Relaxed structures from a DFT study of a Si dangling bond (backed by three Si) near the interface of HfO2/SiO2 on Si(001) (model 2)

They can include metastable forms and reference structures, such as a clean host or a free molecule. Learned potentials proposed many of the starting structures, and made any amorphous part.

A periodic cell (H7Hf66O260Si244, charge +1), relaxed in HSE06:
577
Lattice="10.8885 10.8885 0 -10.8885 10.8885 0 -0.2638 -0.329 39.0348" pbc="T T T"
O -2.933 7.976 0.217
O 7.955 7.976 0.217
O 2.734 8.067 0.286
O 2.735 18.955 0.288
O -8.213 13.46 0.375
O 2.675 13.459 0.376
Si 1.648 6.89 0.612
Si -1.868 9.169 0.568
Si 9.02 9.169 0.568
Si 1.649 17.778 0.614
Si -1.914 3.433 0.742
Si -4.051 6.875 0.681
Si 6.837 6.875 0.68
Si 3.842 9.183 0.749
Si -9.306 12.308 0.737
Si 1.582 12.308 0.737
Si -3.528 12.508 0.654
Si 7.36 12.509 0.654
Si -1.914 14.32 0.742
Si -7.045 9.184 0.751
Si -7.134 14.596 0.813
Si 3.754 14.596 0.814
Si -0.115 8.018 1.75
Si -0.115 18.906 1.75
Si -2.863 5.234 1.919
Si -5.419 13.4 1.869
Si 5.47 13.4 1.869
Si -2.864 16.122 1.918
Si -0.113 2.524 1.966
Si -8.218 10.722 2.047
Si 2.67 10.721 2.046
Si -0.113 13.412 1.967
Si 2.619 5.306 2.077
Si -5.522 8.025 2.089
Si 5.365 8.025 2.087
Si -2.796 10.75 2.053
Si 8.092 10.75 2.053
Si 2.62 16.194 2.08
Si -1.425 6.628 3.204
Si -1.426 17.516 3.203
Si 1.208 3.935 3.346
Si 1.216 9.335 3.265
Si -6.793 12.081 3.314
Si 4.095 12.08 3.314
Si -4.194 14.8 3.327
Si 1.208 14.822 3.347
Si 6.695 14.801 3.327
Si 1.216 20.224 3.265
Si 4.022 6.622 3.409
Si -4.19 9.424 3.404
Si 6.696 9.424 3.402
Si -1.367 12.027 3.393
Si 9.521 12.028 3.392
Si 4.024 17.511 3.411
Si -2.773 7.992 4.631
Si -8.223 13.453 4.633
Si 2.666 13.452 4.634
Si -2.775 18.88 4.629
Si -0.128 5.304 4.681
Si 2.601 8.005 4.663
Si -0.046 10.668 4.732
Si -2.791 13.435 4.661
Si 8.097 13.435 4.661
Si -5.525 16.132 4.731
Si 5.368 16.133 4.734
Si -0.129 16.191 4.68
Si 2.601 18.893 4.663
Si -0.047 21.557 4.731
Si -5.541 10.744 4.766
Si 5.346 10.744 4.765
Si -1.461 3.92 6.036
Si -4.136 6.636 6.022
Si 1.263 6.64 6.031
Si -6.928 9.352 6.049
Si -9.56 12.072 6.016
Si 1.328 12.07 6.018
Si -1.462 14.807 6.037
Si -4.141 17.523 6.016
Si 1.263 17.527 6.029
Si -1.439 9.328 6.056
Si 3.959 9.353 6.051
Si -4.146 12.102 6.06
Si 6.741 12.103 6.058
Si -6.901 14.791 6.065
Si 3.989 14.79 6.063
Si -1.441 20.217 6.053
Si -0.062 2.544 7.356
Si -2.804 5.278 7.408
Si 2.623 5.284 7.396
Si -5.534 7.981 7.373
Si -0.077 7.978 7.417
Si 5.354 7.981 7.371
Si -8.255 10.717 7.42
Si -2.804 10.713 7.397
Si 2.637 10.72 7.424
Si 8.082 10.714 7.394
Si -0.059 13.434 7.358
Si -5.51 13.45 7.418
Si 5.381 13.453 7.417
Si -2.81 16.169 7.401
Si 2.626 16.172 7.393
Si -0.081 18.867 7.411
Si 1.271 3.911 8.739
Si -4.169 9.334 8.736
Si 6.714 9.336 8.733
Si -6.867 12.068 8.743
Si -1.428 12.083 8.73
Si 4.021 12.076 8.746
Si 9.456 12.085 8.728
Si 1.277 14.799 8.738
Si -1.439 6.625 8.769
Si 3.993 6.637 8.761
Si 1.269 9.35 8.774
Si -4.157 14.822 8.78
Si 6.731 14.825 8.783
Si -1.448 17.512 8.759
Si 3.995 17.523 8.759
Si 1.268 20.235 8.769
Si -0.093 5.248 10.12
Si -2.813 7.979 10.115
Si 2.65 8.009 10.145
Si -5.526 10.693 10.089
Si -0.129 10.689 10.106
Si 5.371 10.704 10.086
Si -8.237 13.435 10.068
Si -2.743 13.477 10.113
Si 2.667 13.452 10.078
Si 8.14 13.473 10.114
Si -0.094 16.146 10.1
Si -5.534 16.175 10.133
Si 5.354 16.174 10.135
Si -2.811 18.875 10.108
Si 2.639 18.886 10.136
Si -0.137 21.57 10.096
Si -9.632 12.063 11.351
Si -4.111 12.054 11.371
Si 1.269 12.076 11.356
Si 6.766 12.066 11.382
Si -4.16 6.635 11.495
Si 1.239 6.636 11.46
Si -1.488 9.336 11.505
Si -6.865 9.358 11.492
Si 4.023 9.386 11.496
Si -6.878 14.772 11.46
Si -1.399 14.827 11.544
Si 4.016 14.788 11.482
Si -4.159 17.529 11.488
Si 1.234 17.51 11.453
Si -1.492 20.227 11.509
Si -1.42 3.94 11.556
Si -8.321 10.739 12.731
Si -5.472 13.356 12.746
Si 0.001 2.493 12.794
Si 2.601 5.228 12.795
Si -2.858 10.737 12.84
Si 8.032 10.748 12.837
Si 2.593 10.783 12.756
Si 0.035 13.41 12.805
Si 5.449 13.387 12.758
Si 2.606 16.161 12.787
Si -2.842 5.294 12.924
Si -0.149 7.941 12.866
Si -5.471 8.026 12.868
Si 5.444 8.061 12.856
Si -2.81 16.204 12.898
Si -0.146 18.829 12.853
Si 3.972 6.705 14.074
Si 1.253 9.378 14.078
Si -6.939 12.079 14.061
Si -1.381 12.062 14.095
Si 3.973 12.145 14.083
Si 9.483 12.068 14.124
Si 4.002 17.511 14.097
Si 1.259 20.238 14.091
Si 1.33 3.825 14.219
Si -4.079 14.664 14.181
Si 1.385 14.735 14.229
Si 6.731 14.702 14.236
Si -4.228 9.472 14.313
Si 6.669 9.493 14.324
Si -1.551 6.691 14.357
Si -1.536 17.583 14.358
Si -6.064 15.615 14.804
Si 4.963 15.784 15.314
Si -0.364 4.934 15.384
Si -8.086 8.163 15.375
Si 2.76 8.212 15.407
Si -0.24 10.539 15.441
Si -7.577 13.906 15.385
Si 3.396 14.003 15.424
Si -0.339 15.821 15.374
Si -0.235 21.424 15.433
Si -6.014 10.522 15.537
Si 4.876 10.551 15.538
Si -2.514 2.665 15.551
Si -2.461 13.514 15.559
Si -2.611 8.463 15.695
Si 8.284 8.465 15.697
O -1.471 3.867 15.918
O -7.017 9.285 15.91
O 3.876 9.294 15.891
O -1.471 14.755 15.886
O -1.357 9.468 15.997
O -1.35 20.352 16.002
H -10.469 11.171 16.609
H 0.409 11.175 16.619
O 2.06 18.355 16.636
O 0.479 5.343 16.691
O 2.056 7.499 16.67
H 5.271 16.136 16.728
O 0.44 16.223 16.719
O -2.816 12.767 16.945
O 8.042 12.784 16.942
O -7.014 13.675 16.938
O -5.84 11.32 16.952
O 5.045 11.293 16.982
O 3.79 13.596 16.989
O -3.331 8.331 17.172
O 7.561 8.326 17.173
Si 1.176 6.475 17.547
Si 1.178 17.361 17.537
Si -6.222 12.601 17.88
Si 4.641 12.572 17.911
O -0.013 7.315 18.227
O 0.007 18.226 18.22
Si 7.603 12.348 18.446
O 2.145 5.635 18.535
O -3.329 10.711 18.5
O 7.564 10.712 18.495
Si -3.271 12.343 18.452
O 2.137 16.52 18.536
Si -3.323 9.098 18.612
Si 7.574 9.102 18.61
O -4.789 12.97 18.572
O 6.078 12.953 18.593
O -7.014 7.446 19.061
O 3.896 7.433 19.07
O -7.294 12.401 19.101
O 3.583 12.376 19.145
O -2.008 8.606 19.419
O -6.747 9.983 19.362
O 4.147 9.964 19.393
O -1.997 19.501 19.416
O -2.246 2.03 19.548
O -4.59 8.545 19.485
O 6.315 8.54 19.491
O -2.235 12.916 19.55
Si -0.565 7.891 19.623
Si -0.552 18.788 19.616
Si 3.075 6.193 19.721
Si 3.07 17.085 19.713
Si 4.743 8.55 19.873
Si -6.165 8.567 19.855
Si -7.265 11.239 20.207
Si 3.622 11.215 20.241
O 4.184 5.177 20.26
O 0.563 8.77 20.294
O 4.188 16.08 20.254
O 0.571 19.668 20.296
O -0.435 3.812 20.57
O -0.952 6.6 20.585
O -0.428 14.7 20.569
O -0.942 17.493 20.576
Si -1.25 2.409 20.814
O -4.1 5.794 20.795
Si -1.239 13.296 20.817
O -4.104 16.688 20.789
O 2.016 6.574 20.911
O -8.675 10.807 20.921
O 2.015 17.462 20.911
O -0.165 1.166 21.006
O 2.212 10.773 20.95
O -0.156 12.051 21.003
Si -5.471 16.009 21.306
Si 5.413 16.014 21.306
O -6.673 8.405 21.401
O 4.236 8.378 21.418
O -6.302 11.577 21.444
O 4.574 11.564 21.48
Hf -2.635 6.701 21.741
Hf 1.943 8.514 21.734
O -3.912 10.472 21.731
O 6.975 10.469 21.738
O -5.325 14.46 21.688
O 5.55 14.464 21.69
Hf -2.63 17.595 21.727
Hf 1.952 19.405 21.729
Hf 0.24 5.239 21.841
Hf 0.246 16.133 21.836
Si -9.874 11.448 21.919
Si 1.01 11.44 21.931
O -2.127 2.459 22.182
O -2.119 13.343 22.183
O -1.8 8.651 22.255
O -1.795 19.544 22.254
Si -5.217 11.107 22.508
Si 5.676 11.101 22.524
O -4.08 7.96 22.647
O 6.816 7.957 22.651
Si -3.206 9.36 22.686
Si 7.687 9.359 22.691
O -10.203 10.029 22.688
O 0.667 10.023 22.696
O -1.678 5.44 22.837
O -5.816 5.775 22.808
O 5.075 5.765 22.81
O -1.678 16.333 22.824
O -9.22 12.477 22.929
O 1.663 12.471 22.938
O 0.568 7.37 22.982
O 0.572 18.259 22.981
O -0.001 3.698 23.06
O 2.021 5.032 23.137
O 0.001 14.594 23.061
O 2.025 15.92 23.136
O -7.97 8.188 23.526
O 2.915 8.189 23.527
O -4.833 12.374 23.453
O 6.061 12.373 23.463
Hf -5.971 7.731 23.648
Hf 4.918 7.728 23.645
Hf -5.48 14.414 23.627
Hf 5.407 14.411 23.628
O -5.528 9.979 23.66
O 5.369 9.974 23.676
Hf -1.769 3.334 23.93
Hf -1.767 14.224 23.929
Hf -0.508 19.76 24.045
Hf 1.618 3.196 24.131
Hf -0.516 8.869 24.05
O -2.799 10.047 24.09
O 8.096 10.048 24.093
Hf 1.617 14.085 24.132
O -3.689 3.987 24.275
O -7.21 13.706 24.324
O 3.678 13.702 24.325
O -3.687 14.876 24.273
Hf 1.955 6.571 24.482
Hf 1.957 17.459 24.48
O -1.939 7.731 24.983
O -1.931 18.623 24.981
O -0.126 2.42 25.215
O 3.814 6.562 25.191
Hf -4.204 11.287 25.228
Hf 6.688 11.285 25.237
O -0.127 13.31 25.215
O 3.814 17.45 25.193
O -4.747 7.522 25.295
O 6.144 7.519 25.294
O -2.618 12.753 25.267
O 8.271 12.753 25.271
O 0.642 5.232 25.361
O 0.061 10.255 25.437
O 0.645 16.121 25.36
O 0.066 21.145 25.434
O 0.65 7.832 25.616
O 0.655 18.721 25.615
O -1.796 4.486 25.914
O -5.668 15.269 25.86
O 5.219 15.267 25.86
O -1.795 15.377 25.911
O 2.048 3.35 26.149
Hf -0.921 6.344 26.132
O -5.062 12.863 26.116
O 5.827 12.86 26.123
O 2.047 14.238 26.15
Hf -0.917 17.235 26.13
Hf -1.077 0.84 26.298
Hf -1.08 11.729 26.299
Hf -3.715 3.606 26.399
Hf -3.382 8.567 26.446
Hf 7.509 8.564 26.445
O -5.175 10.049 26.445
Hf -6.964 13.641 26.425
Hf 3.924 13.639 26.426
Hf -3.714 14.496 26.398
O 5.716 10.047 26.452
O -2.674 10.494 26.546
O 8.218 10.491 26.549
Hf -5.721 6.296 26.774
Hf 5.169 6.296 26.773
Hf 0.224 3.712 27.031
Hf 0.224 14.601 27.031
O -7.791 8.797 27.236
O 3.095 8.797 27.237
Hf -9.688 9.428 27.18
Hf 1.199 9.429 27.181
O -7.538 11.871 27.27
O 3.348 11.87 27.271
O -4.048 5.233 27.537
O -1.92 7.561 27.485
O -4.047 16.121 27.536
O -1.919 18.447 27.483
O -1.151 2.328 27.689
O -1.153 13.219 27.689
O -4.612 7.775 27.841
O 6.28 7.774 27.841
O 0.069 0.064 27.892
O -0.195 5.544 27.869
O 0.068 10.954 27.893
O -0.193 16.433 27.867
Hf -6.396 10.128 28.138
Hf 4.491 10.128 28.14
O 3.83 6.208 28.265
O -3.661 13.685 28.302
O 7.23 13.686 28.304
O -7.013 14.395 28.331
O 3.875 14.394 28.332
O 3.829 17.095 28.266
O 1.116 2.724 28.537
O 0.745 8.001 28.481
O 1.115 13.613 28.537
O 0.746 18.888 28.48
O -4.424 10.122 29.078
O 6.465 10.122 29.083
O -8.573 10.034 29.208
O 2.315 10.034 29.209
Hf -7.989 12.787 29.183
Hf 2.898 12.786 29.183
Hf -0.967 7.115 29.306
Hf -8.169 7.725 29.287
Hf 2.72 7.725 29.287
Hf -0.966 18.002 29.305
O -6.279 11.728 29.438
O 4.61 11.729 29.439
Hf -0.373 1.381 29.457
Hf -3.721 4.491 29.527
Hf -0.374 12.27 29.458
Hf -3.721 15.379 29.526
O -6.426 8.617 29.646
O 4.463 8.617 29.645
Hf -4.282 12.161 29.58
Hf 6.607 12.161 29.582
O -2.273 11.656 29.659
O 8.616 11.656 29.66
O -2.016 5.439 29.764
O -2.015 16.326 29.763
Hf -4.479 8.135 29.877
Hf 6.41 8.135 29.876
Hf 4.133 4.79 30.022
O -4.952 6.034 29.996
O 5.937 6.033 29.995
Hf 4.133 15.678 30.023
O -2.342 8.426 30.083
O -2.341 19.314 30.081
O -5.235 14.09 30.269
O 5.653 14.09 30.27
O 2.719 6.05 30.539
O -9.38 12.141 30.498
O 1.508 12.141 30.499
O 2.719 16.939 30.54
O 2.9 3.28 30.817
O -0.386 10.488 30.816
O 10.503 10.488 30.816
O 2.899 14.168 30.818
O -0.391 2.844 31.046
O -0.166 6.429 31.014
O -0.392 13.733 31.047
O -0.166 17.317 31.014
O 1.807 8.229 31.105
O 1.807 19.117 31.105
Hf -9.256 10.198 31.2
Hf 1.632 10.198 31.201
Hf -2.364 10.315 31.261
Hf 8.525 10.314 31.261
O -3.04 3.796 31.369
O -3.041 14.684 31.369
O -3.884 11.994 31.518
O 7.004 11.994 31.518
Hf -1.192 4.709 31.584
Hf -1.192 15.597 31.584
O -4.109 9.18 31.683
O 6.781 9.179 31.683
Hf 1.383 2.728 32.03
Hf 1.383 13.616 32.031
O -7.515 10.389 32.084
O 3.373 10.39 32.084
O -5.935 15.647 32.145
O 4.953 15.647 32.145
Hf 1.546 6.528 32.268
Hf -4.749 13.765 32.322
Hf 6.139 13.765 32.323
Hf 1.546 17.417 32.268
O 0.797 4.58 32.494
O 0.797 15.469 32.495
O -5.53 7.44 32.639
O 5.358 7.44 32.639
O -9.748 11.645 32.925
O 1.14 11.645 32.926
O -6.213 12.52 32.879
O 4.675 12.52 32.879
Si -4.71 8.749 33.139
Si 6.179 8.748 33.139
Si -6.15 6.015 33.179
Si 4.739 6.015 33.179
O -2.033 10.342 33.235
O 8.856 10.341 33.235
O -1.879 5.361 33.3
Si -6.696 11.047 33.293
Si 4.193 11.047 33.293
O -1.88 16.25 33.3
O 3.172 6.229 33.38
O 3.172 17.119 33.38
O 0.576 7.592 33.617
O 0.576 18.48 33.618
O -5.569 9.969 33.755
O 5.32 9.969 33.754
O -3.493 8.439 34.171
O 7.395 8.439 34.172
O -4.328 14.215 34.188
O 6.56 14.215 34.188
O 1.592 2.628 34.404
Si -9.21 11.825 34.441
Si 1.679 11.825 34.442
O 1.592 13.517 34.404
O -5.28 5.764 34.505
O 5.609 5.764 34.505
Si -2.342 9.534 34.603
Si 8.547 9.534 34.603
O -7.723 11.255 34.574
O 3.166 11.255 34.574
Si -1.647 5.141 34.868
Si -1.647 16.029 34.868
O -0.696 3.815 35.032
O -0.696 14.704 35.032
Si 0.029 7.64 35.115
Si 0.028 18.528 35.115
Si -4.492 4.543 35.211
O -0.982 8.903 35.235
Si -4.492 15.431 35.211
O -0.982 19.791 35.236
Si 0.802 3.569 35.55
O -0.863 6.363 35.543
O -0.863 17.251 35.543
O -10.125 11.293 35.648
O 0.764 11.293 35.649
Si 0.802 14.457 35.55
O -3.014 4.973 35.7
O -3.014 15.86 35.701
O 1.629 4.904 35.789
O -2.983 10.395 35.837
O 7.906 10.396 35.837
O 1.629 15.792 35.79
O 1.321 7.543 36.131
O 1.32 18.431 36.132
O -5.402 15.145 36.515
O 5.487 15.146 36.516
Si 1.926 6.172 36.767
Si 1.926 17.06 36.768
O 0.736 2.662 36.884
O 0.735 13.55 36.885
Si 0.24 1.123 37.011
O 3.542 6.178 36.962
Si 0.24 12.011 37.012
O 3.542 17.066 36.962
O -1.356 1.068 37.122
O -1.357 11.956 37.122
Si -2.536 10.86 37.311
Si 8.353 10.86 37.311
Si 4.687 5.184 37.559
Si 4.687 16.072 37.56
O -3.76 11.559 38.139
O 7.129 11.56 38.139
O 1.146 5.887 38.177
O -1.903 9.636 38.194
O 8.985 9.636 38.194
O 1.147 16.775 38.179
O -10.018 11.34 38.333
O 0.869 11.34 38.334
H -1.802 3.493 38.393
O -5.128 6.059 38.397
O 5.761 6.059 38.396
H -1.802 14.38 38.394
O 3.956 4.112 38.498
O 3.955 15.001 38.498
H -6.682 9.446 38.577
H 4.205 9.447 38.575
